Relaxed structures from a DFT study of one HF molecule in amorphous SiO2 with one OH group to six Si (modelled as Si36O75H6)

They can include metastable forms, forms that only their symmetry keeps from distorting, and reference structures, such as a clean host or a free molecule. Many lattices were held, and may come from another functional. Learned potentials proposed many of the starting structures, and made any amorphous part.

A cell of the film with one added HF (1 F, 7 H, 75 O and 36 Si atoms), relaxed in r2SCAN+rVV10:
119
Lattice="11.7475 0.0264 -0.0917 0.0264 11.8436 -0.0586 -0.0916 -0.0584 12.0127" pbc="T T T"
Si 2.816 6.478 0.078
Si 5.588 10.501 0.126
O 9.143 10.742 0.287
Si 9.962 7.421 0.365
O 1.941 7.8 0.425
O 9.563 5.87 0.478
O 0.5 9.978 0.47
Si 9.506 0.43 0.643
O 2.066 5.143 0.562
O 4.282 6.715 0.73
O 11.121 0.489 0.83
Si 10.019 4.353 0.801
O 4.913 9.329 0.999
O 5.997 11.795 0.995
Si 2.704 1.572 1.12
O 1.958 0.159 1.35
Si 0.545 11.288 1.406
O 11.457 4.392 1.512
O 1.75 2.761 1.624
Si 1.313 4.303 1.705
Si 4.784 7.896 1.725
O 8.925 3.634 1.773
O 10.418 8.018 1.787
O 4.086 1.593 1.948
O 8.89 0.988 2.04
Si 5.577 1.032 2.194
O 6.632 2.269 2.154
O 6.236 7.523 2.354
Si 8.205 2.381 2.515
O 7.47 9.789 2.829
O 3.627 8.012 2.859
O 0.318 10.87 2.947
O 1.741 4.982 3.1
Si 10.181 7.749 3.355
Si 7.205 8.306 3.399
H 7.848 10.491 3.388
O 5.665 0.287 3.624
O 8.602 7.517 3.638
O 10.976 6.406 3.763
O 8.368 2.469 4.163
Si 3.278 8.795 4.22
O 10.788 8.999 4.162
Si 0.323 9.958 4.277
O 4.147 10.138 4.262
O 1.698 9.069 4.359
H 8.509 0.727 4.628
O 2.245 2.883 4.577
Si 1.926 4.471 4.611
O 7.032 4.611 4.673
F 8.618 11.629 4.661
O 6.439 8.332 4.822
Si 4.809 11.518 4.761
O 4.918 2.681 4.962
H 5.266 3.582 4.982
O 9.71 4.515 5.031
Si 10.913 5.565 5.138
O 3.509 0.601 5.202
Si 8.309 3.755 5.199
H 6.74 5.39 5.18
O 3.185 5.186 5.32
Si 3.45 2.198 5.417
O 0.547 4.718 5.439
H 3.278 6.154 5.388
O 3.869 7.836 5.431
O 0.151 10.892 5.577
Si 5.423 7.883 5.972
O 5.785 11.275 6.024
O 10.686 6.628 6.327
O 5.887 6.396 6.442
O 8.147 3.423 6.787
H 0.235 3.352 6.948
O 3.043 2.5 6.967
O 5.52 8.919 7.187
Si 0.029 10.752 7.183
Si 6.16 10.406 7.335
O 11.368 2.925 7.45
O 5.023 4.115 7.438
O 7.75 10.242 7.495
O 1.164 9.695 7.621
O 10.342 10.215 7.565
Si 5.686 5.534 7.817
Si 10.134 6.713 7.844
O 0.293 0.337 7.906
O 9.03 7.923 7.93
Si 3.622 3.563 8.019
Si 8.326 4.198 8.22
O 9.549 5.246 8.205
O 2.3 7.431 8.216
Si 9.026 9.538 8.191
O 2.621 4.822 8.269
O 7.073 5.189 8.518
Si 0.047 1.765 8.605
O 5.516 11.1 8.645
O 4.688 6.373 8.759
O 11.378 7.027 8.807
Si 1.974 8.917 8.754
Si 3.072 6.226 8.937
O 3.416 9.593 8.994
O 3.111 0.329 9.289
O 3.868 2.838 9.443
O 8.427 3.107 9.411
O 1.33 2.195 9.491
Si 4.136 10.939 9.478
O 10.573 1.633 9.555
H 11.213 7.164 9.758
O 8.955 9.826 9.789
Si 2.796 1.748 9.983
O 1.182 8.975 10.164
Si 9.473 2.4 10.429
O 2.803 6.275 10.505
O 4.398 10.904 11.061
Si 8.341 9.659 11.272
O 6.756 9.898 11.293
O 8.843 1.287 11.434
O 10.092 3.538 11.398
O 11.152 7.661 11.405
O 2.922 1.707 11.572
Si 0.732 8.595 11.653
O 8.601 8.146 11.785

A cell of the film with one added HF (1 F, 7 H, 75 O and 36 Si atoms), relaxed in r2SCAN+rVV10:
119
Lattice="11.7475 0.0264 -0.0917 0.0264 11.8436 -0.0586 -0.0916 -0.0584 12.0127" pbc="T T T"
Si 2.803 6.457 0.089
Si 5.586 10.439 0.114
O 9.116 10.77 0.308
Si 10.009 7.425 0.36
O 1.963 7.807 0.423
O 9.603 5.878 0.472
O 0.498 9.976 0.456
O 2.033 5.151 0.611
Si 9.503 0.452 0.664
O 4.28 6.684 0.717
O 11.12 0.486 0.837
Si 10.02 4.346 0.777
O 4.948 9.275 1.021
O 5.986 11.742 0.982
Si 2.714 1.562 1.137
O 1.958 0.15 1.323
Si 0.547 11.283 1.398
O 11.442 4.333 1.525
O 1.776 2.753 1.658
O 8.885 3.638 1.702
Si 1.298 4.284 1.745
Si 4.793 7.833 1.736
O 10.506 8.015 1.771
O 4.082 1.533 1.992
O 8.908 1.011 2.068
O 6.625 2.231 2.115
Si 5.586 0.995 2.175
O 6.241 7.465 2.373
Si 8.192 2.401 2.508
O 3.638 7.979 2.87
O 7.5 9.787 2.874
O 0.353 10.865 2.944
O 1.698 4.962 3.148
H 6.978 10.563 3.13
F 5.198 4.823 3.159
Si 10.22 7.763 3.335
Si 7.207 8.289 3.393
O 5.724 0.2 3.596
H 6.071 4.899 3.58
O 8.633 7.554 3.556
O 10.99 6.414 3.771
O 8.285 2.632 4.117
Si 3.304 8.769 4.229
O 10.821 9.004 4.159
Si 0.355 9.961 4.279
O 4.191 10.107 4.267
H 4.88 3.583 4.352
O 1.731 9.075 4.374
O 2.185 2.872 4.638
Si 1.914 4.473 4.661
O 7.188 4.926 4.654
O 6.47 8.284 4.832
Si 4.83 11.498 4.758
O 4.864 2.756 4.87
O 9.788 4.495 5.072
O 3.54 0.592 5.176
Si 8.324 3.857 5.177
Si 10.934 5.603 5.165
H 6.769 5.499 5.332
Si 3.448 2.191 5.394
O 3.193 5.159 5.357
H 3.325 6.124 5.385
O 3.897 7.82 5.447
O 0.573 4.788 5.522
O 0.169 10.899 5.576
Si 5.448 7.87 5.992
O 5.813 11.279 6.02
O 10.653 6.691 6.319
O 5.907 6.395 6.505
O 8.068 3.551 6.757
O 3.13 2.448 6.97
H 0.231 3.376 7.008
O 5.556 8.927 7.187
Si 0.046 10.749 7.184
Si 6.173 10.421 7.346
O 11.374 2.914 7.492
O 5.07 4.107 7.49
O 7.764 10.287 7.516
O 1.153 9.659 7.604
O 10.347 10.237 7.561
Si 10.121 6.752 7.845
O 0.332 0.325 7.919
Si 5.696 5.533 7.885
O 9.013 7.956 7.949
Si 3.666 3.53 8.026
Si 8.321 4.235 8.224
O 9.549 5.279 8.2
O 2.291 7.391 8.224
Si 9.036 9.569 8.209
O 2.641 4.775 8.269
Si 0.065 1.745 8.633
O 7.081 5.218 8.609
O 5.506 11.11 8.645
Si 1.978 8.89 8.735
O 4.673 6.366 8.804
O 11.374 7.068 8.793
O 3.424 9.576 8.928
Si 3.056 6.185 8.951
O 3.098 0.302 9.332
O 8.464 3.093 9.362
O 1.341 2.18 9.528
O 3.891 2.804 9.453
Si 4.127 10.908 9.472
O 10.586 1.59 9.574
H 11.225 7.18 9.752
O 8.983 9.856 9.807
Si 2.811 1.735 10.009
O 1.222 8.984 10.161
Si 9.487 2.398 10.417
O 2.754 6.217 10.516
O 4.381 10.812 11.055
Si 8.358 9.669 11.285
O 6.764 9.862 11.28
O 10.107 3.559 11.358
O 11.184 7.657 11.379
O 8.848 1.314 11.451
O 2.966 1.718 11.599
Si 0.757 8.598 11.644
O 8.645 8.164 11.805

A cell of the film with one added HF (1 F, 7 H, 75 O and 36 Si atoms), relaxed in r2SCAN+rVV10:
119
Lattice="11.7475 0.0264 -0.0917 0.0264 11.8436 -0.0586 -0.0916 -0.0584 12.0127" pbc="T T T"
Si 2.793 6.468 0.075
Si 5.584 10.449 0.113
O 9.13 10.761 0.272
Si 9.991 7.44 0.383
O 1.964 7.824 0.404
O 1.988 5.158 0.533
O 9.613 5.889 0.54
O 0.512 9.989 0.472
Si 9.5 0.442 0.664
O 11.119 0.49 0.841
Si 10.033 4.352 0.839
O 4.247 6.671 0.768
O 4.937 9.278 1.01
O 5.995 11.748 0.981
Si 2.731 1.574 1.131
O 1.963 0.169 1.339
Si 0.552 11.301 1.404
O 1.793 2.773 1.626
O 11.457 4.347 1.584
Si 1.317 4.304 1.72
O 8.912 3.617 1.755
Si 4.753 7.856 1.752
O 10.441 8.086 1.788
O 4.1 1.545 1.983
O 8.9 0.973 2.073
Si 5.601 0.999 2.181
O 6.646 2.229 2.15
O 6.179 7.462 2.421
Si 8.218 2.373 2.551
O 7.475 9.781 2.827
O 3.584 8.027 2.87
O 0.346 10.886 2.958
O 1.808 5.005 3.081
H 6.977 10.57 3.095
Si 10.173 7.795 3.349
Si 7.168 8.307 3.403
O 5.727 0.178 3.588
O 8.59 7.564 3.592
O 10.962 6.454 3.752
O 8.352 2.549 4.16
Si 3.273 8.796 4.246
O 10.778 9.037 4.185
Si 0.328 9.967 4.278
O 4.147 10.136 4.283
O 1.695 9.089 4.415
O 2.303 2.918 4.564
Si 1.953 4.499 4.604
O 7.011 4.651 4.727
O 6.438 8.37 4.843
Si 4.821 11.518 4.758
O 4.987 2.67 4.918
H 5.398 3.549 4.927
F 11.323 1.664 4.98
O 9.703 4.579 5.05
O 3.537 0.631 5.14
H 11.548 0.745 5.113
Si 10.929 5.6 5.127
Si 8.312 3.792 5.205
O 3.212 5.202 5.331
H 6.72 5.418 5.252
Si 3.512 2.231 5.386
O 0.564 4.772 5.377
H 3.287 6.167 5.431
O 3.876 7.845 5.451
O 0.14 10.959 5.571
Si 5.428 7.899 5.994
O 5.79 11.292 6.03
O 10.72 6.671 6.319
H 11.482 2.644 6.506
O 5.908 6.426 6.475
O 8.176 3.451 6.8
O 3.136 2.484 6.949
O 5.516 8.942 7.204
Si 0.025 10.741 7.204
Si 6.159 10.425 7.347
O 11.445 2.891 7.447
O 5.072 4.127 7.457
O 10.326 10.22 7.538
O 7.75 10.259 7.492
O 1.143 9.652 7.576
Si 5.721 5.548 7.845
Si 10.156 6.734 7.831
O 0.307 0.312 7.941
O 9.024 7.926 7.908
Si 3.663 3.563 8.01
Si 8.365 4.219 8.229
O 9.593 5.265 8.21
O 2.315 7.42 8.22
Si 9.018 9.534 8.185
O 2.661 4.819 8.259
O 7.115 5.217 8.54
Si 0.063 1.753 8.64
Si 1.969 8.908 8.733
O 5.519 11.116 8.659
O 4.713 6.383 8.782
O 11.383 7.097 8.801
Si 3.095 6.217 8.94
O 3.399 9.619 8.931
O 3.12 0.338 9.314
O 3.887 2.843 9.442
O 8.476 3.128 9.42
O 1.342 2.19 9.528
Si 4.129 10.935 9.475
O 10.611 1.633 9.619
H 11.211 7.192 9.756
O 8.963 9.82 9.781
Si 2.819 1.764 10.001
O 1.191 9.007 10.15
Si 9.502 2.425 10.462
O 2.815 6.266 10.506
O 4.377 10.83 11.058
Si 8.349 9.656 11.268
O 6.757 9.864 11.276
O 10.124 3.574 11.416
O 11.171 7.674 11.407
O 8.85 1.324 11.467
O 2.984 1.716 11.589
Si 0.746 8.616 11.642
O 8.623 8.147 11.789

A cell of the film with one added HF (1 F, 7 H, 75 O and 36 Si atoms), relaxed in r2SCAN+rVV10:
119
Lattice="11.7475 0.0264 -0.0917 0.0264 11.8436 -0.0586 -0.0916 -0.0584 12.0127" pbc="T T T"
Si 2.817 6.47 0.086
Si 5.605 10.478 0.107
O 9.129 10.757 0.279
Si 9.986 7.425 0.371
O 1.95 7.801 0.444
O 9.6 5.875 0.513
O 0.506 9.98 0.46
O 2.045 5.15 0.573
Si 9.503 0.438 0.661
O 4.278 6.721 0.732
O 11.121 0.484 0.837
Si 10.035 4.346 0.818
O 4.948 9.324 1.015
O 6.038 11.772 0.972
Si 2.717 1.565 1.121
O 1.96 0.158 1.336
Si 0.549 11.285 1.403
O 1.79 2.764 1.641
O 11.465 4.357 1.552
Si 1.324 4.299 1.726
Si 4.78 7.885 1.732
O 8.926 3.614 1.751
O 10.45 8.053 1.778
O 4.105 1.545 1.939
O 8.901 0.979 2.067
Si 5.604 1.009 2.172
O 6.646 2.241 2.177
O 6.211 7.488 2.387
Si 8.222 2.378 2.549
O 3.616 8.029 2.857
O 7.516 9.787 2.872
O 0.346 10.867 2.947
O 1.763 4.981 3.119
H 6.994 10.568 3.114
Si 10.188 7.782 3.342
Si 7.191 8.299 3.403
O 5.698 0.177 3.575
O 8.605 7.541 3.587
O 10.988 6.444 3.76
O 8.374 2.557 4.161
Si 3.271 8.78 4.233
O 10.781 9.027 4.168
Si 0.33 9.964 4.281
O 4.149 10.118 4.307
O 1.695 9.06 4.378
O 2.243 2.882 4.606
Si 1.896 4.465 4.633
O 6.932 4.605 4.729
O 6.442 8.325 4.835
Si 4.817 11.508 4.758
O 4.941 2.675 4.913
H 5.382 3.541 4.909
O 9.613 4.653 5.052
Si 10.89 5.603 5.135
O 3.531 0.614 5.162
Si 8.266 3.795 5.209
H 6.648 5.381 5.245
Si 3.484 2.211 5.398
O 0.478 4.673 5.408
O 3.116 5.185 5.401
H 3.241 6.152 5.434
O 3.868 7.809 5.431
O 0.168 10.903 5.58
Si 5.417 7.88 5.981
O 5.81 11.294 6.015
O 10.746 6.669 6.335
O 5.885 6.409 6.486
O 8.141 3.456 6.803
H 0.167 3.32 6.897
O 3.115 2.48 6.966
O 5.503 8.941 7.176
Si 0.038 10.749 7.185
Si 6.162 10.416 7.331
O 11.337 2.911 7.448
O 5.068 4.119 7.492
O 7.75 10.244 7.494
O 10.34 10.224 7.547
O 1.163 9.683 7.625
Si 10.16 6.733 7.841
O 0.301 0.33 7.918
Si 5.71 5.552 7.869
O 9.037 7.929 7.915
Si 3.657 3.556 8.019
Si 8.35 4.223 8.23
O 9.581 5.263 8.195
O 2.306 7.41 8.203
Si 9.032 9.54 8.185
O 2.65 4.794 8.309
Si 0.038 1.762 8.601
O 7.108 5.226 8.553
O 5.506 11.112 8.635
O 4.692 6.38 8.797
O 11.389 7.065 8.816
Si 1.977 8.895 8.75
Si 3.077 6.22 8.955
O 3.426 9.567 8.98
O 3.088 0.292 9.292
O 3.89 2.788 9.446
O 8.46 3.128 9.417
O 1.343 2.205 9.457
Si 4.133 10.913 9.472
O 10.591 1.633 9.578
H 11.22 7.179 9.77
O 8.973 9.826 9.782
Si 2.775 1.71 9.977
O 1.208 8.97 10.169
Si 9.493 2.417 10.447
O 2.76 6.294 10.509
H 4.63 3.615 10.686
O 4.402 10.882 11.055
F 4.95 4.215 11.349
Si 8.355 9.656 11.265
O 6.763 9.871 11.264
O 10.13 3.557 11.402
O 11.171 7.656 11.402
O 8.855 1.312 11.455
O 2.92 1.703 11.563
Si 0.749 8.591 11.658
O 8.625 8.147 11.785

A cell of the film with one added HF (1 F, 7 H, 75 O and 36 Si atoms), relaxed in r2SCAN+rVV10:
119
Lattice="11.7475 0.0264 -0.0917 0.0264 11.8436 -0.0586 -0.0916 -0.0584 12.0127" pbc="T T T"
Si 2.79 6.478 0.118
Si 5.621 10.461 0.122
O 9.127 10.731 0.334
Si 9.995 7.389 0.384
O 9.586 5.843 0.499
O 1.937 7.812 0.468
O 0.461 9.974 0.491
O 2.045 5.147 0.608
Si 9.473 0.426 0.682
O 4.274 6.696 0.735
O 11.095 0.505 0.813
Si 10.009 4.314 0.818
O 4.958 9.287 0.999
O 6.049 11.737 1.012
Si 2.709 1.538 1.135
O 1.929 0.141 1.349
Si 0.502 11.3 1.412
O 11.453 4.322 1.52
O 1.796 2.75 1.65
Si 1.305 4.275 1.74
Si 4.801 7.86 1.737
O 8.913 3.605 1.782
O 10.511 7.976 1.789
O 4.091 1.494 1.966
O 8.88 0.97 2.089
O 6.624 2.252 2.12
Si 5.607 1 2.182
O 6.234 7.464 2.387
Si 8.188 2.366 2.558
O 3.644 8.011 2.863
O 7.518 9.768 2.868
O 0.238 10.925 2.957
O 1.701 4.947 3.146
H 7.017 10.556 3.128
Si 10.234 7.731 3.358
Si 7.218 8.278 3.405
O 5.76 0.23 3.611
O 8.641 7.535 3.574
O 10.985 6.376 3.795
O 8.272 2.51 4.176
Si 3.325 8.819 4.217
O 10.858 8.969 4.169
O 1.784 9.243 4.282
Si 0.34 9.991 4.271
O 4.279 10.114 4.266
O 2.229 2.83 4.591
Si 1.864 4.412 4.653
O 6.938 4.627 4.745
O 6.492 8.287 4.848
Si 4.88 11.516 4.774
O 4.924 2.673 4.938
H 5.315 3.561 4.946
O 9.635 4.511 4.994
O 3.566 0.583 5.193
Si 8.238 3.762 5.215
Si 10.866 5.518 5.155
H 6.665 5.398 5.273
Si 3.468 2.184 5.41
O 3.128 5.122 5.37
H 3.164 6.094 5.415
O 3.896 7.856 5.434
O 0.455 4.585 5.456
O 0.146 10.884 5.599
F 1.316 7.156 5.892
Si 5.439 7.89 5.987
O 5.866 11.301 6.037
O 10.541 6.543 6.352
O 5.872 6.415 6.513
O 8.122 3.462 6.819
H 1.607 7.217 6.806
H 0.136 3.276 6.917
O 3.063 2.48 6.966
O 5.534 8.948 7.186
Si 0.033 10.729 7.202
Si 6.193 10.421 7.356
O 11.322 2.903 7.505
O 5.006 4.126 7.47
O 1.201 9.701 7.648
O 10.365 10.144 7.581
O 7.777 10.241 7.552
O 0.268 0.311 7.939
Si 5.671 5.537 7.872
Si 10.088 6.67 7.888
Si 3.605 3.554 8.024
O 8.998 7.892 8.002
O 2.291 7.431 8.24
Si 9.044 9.507 8.24
Si 8.296 4.183 8.273
O 2.6 4.818 8.287
O 9.529 5.221 8.344
Si 0.008 1.735 8.644
O 7.048 5.183 8.584
O 5.518 11.116 8.649
O 4.666 6.365 8.825
O 11.39 7.023 8.768
Si 1.99 8.941 8.804
Si 3.057 6.203 8.985
O 3.45 9.567 9.037
O 3.102 0.304 9.313
O 8.379 3.059 9.434
O 1.299 2.154 9.529
O 3.83 2.828 9.451
Si 4.154 10.936 9.498
O 10.535 1.591 9.592
H 11.265 7.143 9.729
O 9.011 9.812 9.835
Si 2.775 1.727 10.002
O 1.195 8.979 10.201
Si 9.43 2.367 10.457
O 2.733 6.287 10.535
O 4.426 10.899 11.079
Si 8.369 9.637 11.306
O 6.778 9.858 11.274
O 10.065 3.513 11.405
O 11.166 7.635 11.393
O 8.79 1.269 11.47
O 2.935 1.685 11.589
Si 0.721 8.592 11.688
O 8.628 8.13 11.836

A cell of the film with one added HF (1 F, 7 H, 75 O and 36 Si atoms), relaxed in r2SCAN+rVV10:
119
Lattice="12.1212 -0.1404 -0.359 -0.1419 11.7578 -0.3131 -0.3611 -0.3112 11.8695" pbc="T T T"
O 7.924 0.973 -0.214
O 9.27 9.588 -0.21
O 0.423 0.035 0.028
Si 1.938 0.574 0.194
Si 7.611 4.344 0.186
O 10.49 1.388 0.284
O 7.938 5.879 0.545
O 8.81 3.342 0.583
Si 8.983 1.736 0.737
O 1.776 2.088 0.72
Si 2.222 3.631 0.749
O 6.282 3.78 0.89
O 2.54 11.346 0.937
O 3.5 7.696 1.192
O 3.72 3.608 1.331
Si 9.747 9.261 1.3
O 11.361 9.267 1.352
O 1.277 4.578 1.661
O 9.352 7.757 1.739
Si 5.103 4.16 1.911
Si 8.03 6.839 1.851
O 6.817 7.923 1.91
O 5.033 5.758 2.04
O 8.813 1.236 2.258
O 0.446 7.064 2.252
O 9.112 10.37 2.283
Si 3.978 6.891 2.508
Si 2.106 10.947 2.46
Si 0.224 8.602 2.708
O 1.622 9.413 2.652
Si 1.21 5.739 2.79
O 5.777 10.185 2.819
O 1.036 0.192 3.14
O 8.075 5.817 3.104
O 2.711 6.19 3.221
Si 6.141 8.658 3.182
Si 9.269 0.075 3.302
O 5.441 3.493 3.327
O 3.351 11.121 3.45
O 4.758 7.873 3.53
O 10.771 0.339 3.844
O 5.612 0.916 3.77
O 11.68 8.481 3.828
Si 4.921 11.174 3.777
H 7.903 6.069 4.018
O 0.325 2.552 4.089
O 0.421 5.174 4.075
O 3.318 2.281 4.236
Si 0.182 0.955 4.263
Si 4.942 2.309 4.279
H 7.457 0.628 4.435
O 7.173 8.62 4.423
O 8.257 0.091 4.562
H 2.86 1.849 4.97
Si 0.225 3.88 5.006
O 10.856 3.733 5.313
Si 11.192 8.663 5.345
O 5.056 10.795 5.341
O 9.595 8.969 5.431
O 0.834 0.589 5.707
O 5.484 2.533 5.779
Si 8.046 8.641 5.766
H 5.917 10.69 5.772
O 1.341 3.913 6.18
O 11.522 7.31 6.172
O 4.571 4.921 6.328
O 7.922 7.139 6.381
O -0.1 10.01 6.37
Si 0.386 11.494 6.734
Si 10.393 4.021 6.833
O 7.387 9.7 6.823
Si 4.797 3.44 6.921
O 8.944 4.75 6.895
H 4.53 5.661 6.963
O 3.369 2.74 7.344
O 11.464 0.304 7.539
O 11.525 5.009 7.475
Si 8.515 6.184 7.538
Si 1.944 3.482 7.616
Si 11.382 6.61 7.624
O 10.37 2.682 7.726
O 1.889 -0.233 7.924
O 5.815 3.42 8.179
O 9.86 6.846 8.159
Si 11.552 1.733 8.294
O 0.887 2.506 8.353
Si 7.227 9.817 8.444
H 5.852 6.427 8.537
F 4.885 6.493 8.455
O 2.286 4.704 8.638
O 7.35 6.03 8.662
O 3.528 10.165 8.927
O 7.098 11.377 8.902
O 0.341 7.295 9.031
O 5.894 9.062 8.986
O 8.514 9.062 9.079
Si 2.102 10.891 9.05
H 7.374 5.3 9.318
O 0.901 9.847 9.337
Si 5.644 3.196 9.757
O 11.358 1.52 9.878
Si 4.696 9.649 9.919
O 9.871 11.031 9.906
O 5.69 1.623 10.105
Si 0.375 8.526 10.085
O 4.271 3.874 10.245
Si 2.869 4.687 10.152
O 10.97 8.618 10.195
Si 9.597 9.467 10.209
O 6.932 3.962 10.445
Si 6.493 0.284 10.516
O 2.297 0.196 10.603
O 3.076 6.176 10.705
O 5.31 10.918 10.743
Si 10.92 0.386 10.941
O 4.071 8.58 10.939
O 1.824 3.91 11.114
O 1.421 8.159 11.262
Si 2.928 7.574 11.481

A cell of the film with one added HF (1 F, 7 H, 75 O and 36 Si atoms), relaxed in r2SCAN+rVV10:
119
Lattice="12.1212 -0.1404 -0.359 -0.1419 11.7578 -0.3131 -0.3611 -0.3112 11.8695" pbc="T T T"
O 7.931 0.899 -0.168
O 9.257 9.556 -0.218
O 0.405 0.033 0.025
Si 1.917 0.574 0.193
Si 7.597 4.306 0.234
O 10.478 1.369 0.308
O 8.78 3.29 0.64
O 7.926 5.84 0.584
O 1.764 2.082 0.744
Si 8.971 1.686 0.789
Si 2.213 3.624 0.772
O 2.535 11.336 0.915
O 6.266 3.76 0.958
O 3.432 7.7 1.153
Si 9.757 9.226 1.282
O 11.373 9.255 1.317
O 3.71 3.61 1.359
O 1.275 4.589 1.67
O 9.374 7.719 1.725
Si 5.077 4.21 1.932
Si 8.024 6.842 1.857
O 6.839 7.962 1.868
O 5.014 5.812 1.97
O 8.806 1.18 2.309
O 0.455 7.074 2.263
O 9.119 10.319 2.276
Si 3.959 6.934 2.469
Si 2.136 10.95 2.452
Si 0.234 8.618 2.696
O 1.637 9.421 2.653
O 5.809 10.256 2.748
Si 1.216 5.75 2.8
O 1.069 0.196 3.141
O 8.02 5.864 3.144
Si 6.146 8.722 3.117
O 2.724 6.206 3.22
Si 9.279 0.001 3.329
O 5.359 3.649 3.408
O 4.748 7.948 3.45
O 3.395 11.142 3.418
O 5.554 1.04 3.664
Si 4.979 11.271 3.703
O 10.792 0.326 3.822
O 11.672 8.52 3.806
O 0.338 2.552 4.055
O 0.424 5.178 4.08
H 7.956 6.168 4.058
Si 0.195 0.957 4.248
O 3.292 2.366 4.342
Si 4.91 2.385 4.275
O 7.142 8.673 4.384
O 8.295 -0.136 4.595
H 2.857 1.838 5.026
Si 0.216 3.868 4.988
H 8.221 0.617 5.217
O 10.846 3.676 5.281
Si 11.165 8.692 5.318
O 5.148 10.946 5.277
O 9.573 9.015 5.391
O 0.831 0.609 5.705
Si 8.028 8.666 5.718
H 6.022 10.8 5.667
O 5.515 2.595 5.788
H 7.007 2.185 6.094
O 11.46 7.325 6.129
F 7.919 1.889 6.228
O 1.323 3.91 6.172
O 7.927 7.132 6.259
O -0.116 10.023 6.361
O 4.668 4.997 6.666
Si 0.363 11.509 6.726
Si 10.356 4.003 6.786
O 8.915 4.739 6.793
O 7.37 9.687 6.814
Si 4.823 3.429 7.018
H 5.297 5.619 7.059
O 3.36 2.779 7.312
O 11.482 5.015 7.407
Si 8.452 6.163 7.447
O 11.434 0.314 7.525
Si 1.913 3.486 7.609
Si 11.311 6.609 7.572
O 10.358 2.701 7.734
O 1.862 -0.219 7.923
O 9.786 6.821 8.112
O 5.862 3.198 8.227
Si 11.527 1.738 8.294
O 0.874 2.492 8.346
Si 7.183 9.791 8.432
O 7.211 5.984 8.458
O 2.241 4.69 8.65
O 5.837 9.03 8.944
O 3.526 10.219 8.922
O 7.047 11.346 8.923
O 0.28 7.303 8.967
Si 2.083 10.909 9.049
O 8.471 9.053 9.08
H 7.255 5.354 9.198
O 0.906 9.838 9.335
Si 5.646 3.114 9.82
O 11.331 1.512 9.878
Si 4.669 9.635 9.904
O 9.837 11.028 9.912
Si 0.336 8.512 10.041
Si 2.853 4.653 10.148
O 5.644 1.561 10.243
O 4.261 3.847 10.192
O 10.938 8.62 10.153
Si 9.563 9.461 10.196
O 6.908 3.909 10.498
O 2.265 0.218 10.596
Si 6.483 0.221 10.577
O 3.098 6.15 10.667
O 5.317 10.837 10.792
Si 10.894 0.38 10.946
O 4.004 8.555 10.881
O 1.825 3.89 11.132
O 1.363 8.09 11.214
Si 2.879 7.546 11.439

A cell of the film with one added HF (1 F, 7 H, 75 O and 36 Si atoms), relaxed in r2SCAN+rVV10:
119
Lattice="12.1212 -0.1404 -0.359 -0.1419 11.7578 -0.3131 -0.3611 -0.3112 11.8695" pbc="T T T"
O 9.289 9.685 -0.216
O 7.954 0.905 -0.132
O 0.403 0.049 -0.001
Si 1.916 0.583 0.185
O 10.506 1.444 0.235
Si 7.605 4.346 0.201
O 8.786 3.334 0.62
O 7.919 5.881 0.553
O 1.758 2.094 0.73
Si 2.194 3.639 0.707
Si 9.013 1.735 0.764
O 6.255 3.798 0.879
O 2.516 11.333 0.908
O 3.431 7.648 1.159
O 3.695 3.651 1.272
Si 9.752 9.29 1.281
O 11.368 9.299 1.352
O 1.259 4.62 1.591
O 9.356 7.772 1.647
Si 5.069 4.187 1.88
Si 8.05 6.851 1.861
O 6.819 7.917 1.94
O 5.023 5.782 2.031
O 0.437 7.09 2.242
O 8.909 1.248 2.293
O 9.114 10.367 2.299
Si 2.107 10.945 2.442
Si 3.951 6.904 2.493
Si 0.212 8.622 2.716
O 1.623 9.417 2.67
Si 1.193 5.753 2.752
O 5.794 10.216 2.808
O 1.038 0.192 3.117
O 8.221 5.945 3.179
O 2.697 6.175 3.215
Si 6.122 8.677 3.184
Si 9.299 0.063 3.335
O 5.383 3.485 3.277
O 3.363 11.153 3.41
O 4.688 7.956 3.466
O 5.629 0.935 3.813
H 7.507 5.81 3.828
O 11.653 8.488 3.83
Si 4.926 11.185 3.772
O 10.802 0.289 3.9
O 0.386 5.161 4.011
O 0.328 2.536 4.055
Si 0.202 0.942 4.26
O 3.315 2.27 4.272
Si 4.935 2.329 4.274
H 7.462 0.624 4.428
O 7.099 8.677 4.46
O 8.271 0.107 4.579
F 6.015 5.834 4.734
H 2.866 1.773 4.971
Si 0.213 3.875 4.953
O 10.857 3.694 5.271
Si 11.131 8.71 5.335
O 5.025 10.804 5.338
O 9.548 9.08 5.396
H 5.592 5.526 5.562
O 0.896 0.593 5.691
O 5.525 2.678 5.733
Si 8.017 8.689 5.768
H 5.873 10.642 5.778
O 1.352 3.956 6.109
O 11.376 7.362 6.194
O 7.956 7.21 6.414
O -0.105 10.026 6.352
Si 0.403 11.504 6.714
Si 10.38 4.031 6.775
O 8.934 4.756 6.799
O 7.347 9.745 6.838
O 5.018 5.03 6.862
Si 4.93 3.387 7.036
O 3.406 2.873 7.268
O 11.513 5.03 7.398
O 11.478 0.335 7.494
H 5.612 5.468 7.515
Si 8.464 6.154 7.508
Si 1.942 3.541 7.55
Si 11.299 6.614 7.625
O 10.378 2.71 7.703
O 1.895 -0.232 7.923
Si 11.572 1.764 8.247
O 9.792 6.75 8.241
O 0.91 2.528 8.272
O 5.896 3.012 8.262
O 7.196 5.891 8.485
Si 7.184 9.819 8.458
O 2.256 4.742 8.599
O 0.285 7.308 9
O 5.859 9.03 8.988
O 3.565 10.236 8.955
O 7.025 11.367 8.971
O 8.488 9.087 9.084
Si 2.113 10.912 9.056
H 7.267 5.261 9.23
O 0.943 9.836 9.344
O 11.403 1.547 9.835
O 9.863 11.083 9.848
Si 5.645 3.073 9.85
Si 4.687 9.628 9.947
O 4.272 3.87 10.13
Si 2.852 4.662 10.103
Si 0.349 8.528 10.062
O 10.952 8.667 10.161
Si 9.586 9.524 10.186
O 5.609 1.554 10.374
O 6.922 3.909 10.463
O 2.278 0.232 10.595
Si 6.478 0.216 10.646
O 3.084 6.147 10.659
Si 10.922 0.424 10.894
O 4.005 8.541 10.902
O 5.336 10.811 10.862
O 1.813 3.867 11.051
O 1.365 8.097 11.242
Si 2.875 7.532 11.454
